Relaxed structures: AgMg(110) on Ti2N(110) (anti-rutile structure)

The metal film is strained to fit the substrate, and the learned potential PET-MAD placed it. DFT then relaxed the substrate's upper half and the film's two nearest planes, with the rest of the film rigid.

The strained film alone (16 Ag and 16 Mg atoms), relaxed in r2SCAN+rVV10:
32
Lattice="-6.9649 0 0 0 -9.0557 0 0 0 29.6572" pbc="T T F"
Mg -0.246 -8.675 17.112
Mg -3.715 -8.504 17.117
Mg -3.737 -4.147 17.13
Mg -0.236 -3.97 17.14
Ag -5.321 -1.797 17.345
Ag -5.593 -6.332 17.36
Ag -1.837 -6.333 17.364
Ag -2.126 -1.787 17.357
Ag -5.466 -8.599 19.463
Ag -1.962 -8.611 19.468
Mg -3.72 -6.348 19.486
Ag -5.457 -4.086 19.474
Ag -1.985 -4.082 19.478
Mg -0.235 -1.82 19.471
Mg -0.254 -6.336 19.559
Mg -3.723 -1.814 19.553
Mg -3.72 -8.6 21.745
Mg -0.237 -8.6 21.745
Ag -5.461 -6.336 21.746
Ag -1.978 -6.336 21.746
Mg -3.72 -4.072 21.745
Mg -0.237 -4.072 21.745
Ag -5.461 -1.808 21.746
Ag -1.978 -1.808 21.746
Ag -5.461 -8.6 24.07
Ag -1.978 -8.6 24.07
Mg -3.72 -6.336 24.07
Mg -0.237 -6.336 24.07
Ag -5.461 -4.072 24.07
Ag -1.978 -4.072 24.07
Mg -3.72 -1.808 24.07
Mg -0.237 -1.808 24.07

The substrate's slab alone (18 N and 36 Ti atoms), relaxed in r2SCAN+rVV10:
54
Lattice="-6.9649 0 0 0 -9.0557 0 0 0 29.6572" pbc="T T F"
Ti -3.482 -6.04 5.5
Ti -3.482 -3.021 5.5
Ti -3.482 -0.003 5.5
N -0.001 -6.039 6.722
N -0.001 -3.021 6.722
N -0.001 -0.002 6.722
Ti -5.59 -7.549 6.793
N -3.484 -7.549 6.791
Ti -1.378 -7.548 6.791
Ti -5.59 -4.53 6.793
N -3.484 -4.53 6.791
Ti -1.378 -4.529 6.791
Ti -5.59 -1.511 6.793
N -3.484 -1.511 6.791
Ti -1.378 -1.511 6.791
Ti -3.483 -6.038 8.202
Ti -3.483 -3.02 8.202
Ti -3.483 -0.001 8.202
Ti -0.001 -6.037 8.864
Ti -0.001 -3.019 8.864
Ti -0.001 0 8.864
Ti -4.898 -7.546 10.272
Ti -2.067 -7.546 10.272
N 0 -7.546 10.272
N -3.482 -6.037 10.272
Ti -4.898 -4.528 10.272
Ti -2.067 -4.528 10.272
N 0 -4.528 10.272
N -3.482 -3.019 10.272
Ti -4.898 -1.509 10.272
Ti -2.067 -1.509 10.272
N 0 -1.509 10.272
N -3.482 0 10.272
Ti 0 -6.037 11.679
Ti 0 -3.019 11.679
Ti 0 0 11.679
Ti -3.483 -6.038 12.34
Ti -3.483 -3.02 12.34
Ti -3.483 -0.001 12.34
N -3.482 -7.548 13.75
N -3.482 -4.53 13.75
N -3.482 -1.511 13.75
Ti -5.588 -7.548 13.752
Ti -1.377 -7.548 13.753
N 0 -6.039 13.821
Ti -5.588 -4.53 13.752
Ti -1.377 -4.529 13.753
N 0 -3.02 13.821
Ti -5.588 -1.511 13.752
Ti -1.377 -1.511 13.753
N 0 -0.002 13.821
Ti -3.483 -6.04 15.042
Ti -3.483 -3.021 15.042
Ti -3.483 -0.002 15.042

The strained film alone (16 Ag and 16 Mg atoms), relaxed in r2SCAN+rVV10:
32
Lattice="-6.9649 0 0 0 -9.0557 0 0 0 29.6572" pbc="T T F"
Mg -4.223 -8.869 17.233
Mg -0.74 -8.869 17.233
Mg -4.223 -4.341 17.233
Mg -0.74 -4.341 17.233
Ag -5.964 -6.605 17.496
Ag -2.482 -6.605 17.496
Ag -5.964 -2.077 17.496
Ag -2.482 -2.077 17.496
Ag -5.967 -8.871 19.557
Ag -2.485 -8.871 19.557
Mg -4.224 -6.607 19.641
Mg -0.742 -6.607 19.641
Ag -5.967 -4.343 19.557
Ag -2.485 -4.343 19.557
Mg -4.224 -2.079 19.641
Mg -0.742 -2.079 19.641
Mg -4.225 -8.87 21.86
Mg -0.743 -8.87 21.86
Ag -5.966 -6.606 21.86
Ag -2.484 -6.606 21.86
Mg -4.225 -4.342 21.86
Mg -0.743 -4.342 21.86
Ag -5.966 -2.078 21.86
Ag -2.484 -2.078 21.86
Ag -5.966 -8.87 24.184
Ag -2.484 -8.87 24.184
Mg -4.225 -6.606 24.184
Mg -0.743 -6.606 24.184
Ag -5.966 -4.342 24.184
Ag -2.484 -4.342 24.184
Mg -4.225 -2.078 24.184
Mg -0.743 -2.078 24.184
